Relaxed structures: In0.6875Ga0.3125As0.75P0.25/In0.5Al0.5As on InP(001)

Each layer is strained to the substrate's lattice, and an alloy is one quasirandom cell.

A superlattice of the two layers (Al12As42Ga6In30P6), relaxed in r2SCAN:
96
Lattice="8.3226 0 0 0 8.3226 0 0 0 35.3017" pbc="T T T"
In 4.207 4.187 0.719
Ga 8.259 4.182 0.696
In 4.217 8.294 0.674
In 8.27 8.297 0.725
As 1.976 4.186 2.108
P 6.341 4.175 2.113
As 2.11 8.3 2.204
P 6.217 8.306 2.222
In 6.238 2.113 3.609
In 2.105 2.109 3.706
In 6.244 6.206 3.661
In 2.095 6.213 3.756
As 8.293 2.063 5.179
As 8.301 6.256 5.246
As 4.212 2.178 5.275
As 4.198 6.14 5.313
Ga 4.206 4.147 6.75
In 8.298 4.133 6.729
In 4.233 0.009 6.789
In 8.254 0.025 6.78
As 2.175 4.076 8.147
As 6.166 4.163 8.246
As 2.065 0.088 8.264
P 6.264 8.312 8.353
Ga 2.081 2.118 9.619
Ga 6.24 2.059 9.588
Ga 6.282 6.253 9.63
In 2.032 6.205 9.671
As 4.175 2.068 10.931
As 8.302 2.185 10.977
As 4.273 6.263 11.018
P 8.199 6.14 11.064
In 4.223 4.141 12.496
Ga 8.231 4.186 12.452
In 8.264 8.306 12.455
In 4.213 0.03 12.551
As 1.969 4.161 13.849
P 6.339 4.147 13.904
As 2.052 0.01 14
P 6.268 0.017 14.024
In 6.267 2.117 15.447
In 6.254 6.209 15.413
In 2.061 2.133 15.515
In 2.076 6.198 15.483
As 8.304 6.146 17.017
As 4.185 6.228 17.031
As 4.193 2.097 17.062
As 8.295 2.178 17.071
Al 4.185 4.177 18.407
Al 4.185 8.309 18.387
Al 8.295 4.183 18.451
In 8.294 8.304 18.487
As 2.091 4.167 19.718
As 2.215 0.002 19.832
As 6.226 4.255 19.816
As 6.1 8.233 19.925
In 2.13 2.122 21.348
Al 6.199 6.209 21.32
In 6.198 2.117 21.352
In 2.127 6.207 21.351
As 8.208 6.241 22.721
As 0.003 2.077 22.85
As 4.283 6.127 22.853
As 4.163 2.186 22.982
Al 4.194 4.196 24.363
In 8.28 4.199 24.359
In 4.197 8.281 24.362
In 8.278 8.28 24.359
As 2.187 4.278 25.762
As 6.123 4.164 25.882
As 2.078 8.215 25.878
As 6.237 0.001 25.997
In 2.124 2.118 27.268
Al 6.202 2.113 27.279
Al 2.119 6.21 27.263
Al 6.203 6.212 27.273
As 0.001 6.12 28.538
As 8.217 2.194 28.655
As 4.16 6.246 28.69
As 4.274 2.074 28.804
In 8.29 8.282 30.029
Al 4.19 4.193 30.088
Al 8.291 4.196 30.055
Al 4.193 8.288 30.122
As 2.067 4.164 31.353
As 2.147 0.001 31.471
As 6.254 4.282 31.461
As 6.178 8.207 31.578
In 2.058 2.123 32.989
In 6.257 2.119 32.963
In 2.064 6.203 32.991
Al 6.255 6.204 32.997
As 4.264 6.217 34.402
As 4.169 2.098 34.494
As 8.219 6.148 34.494
As 8.306 2.171 34.585
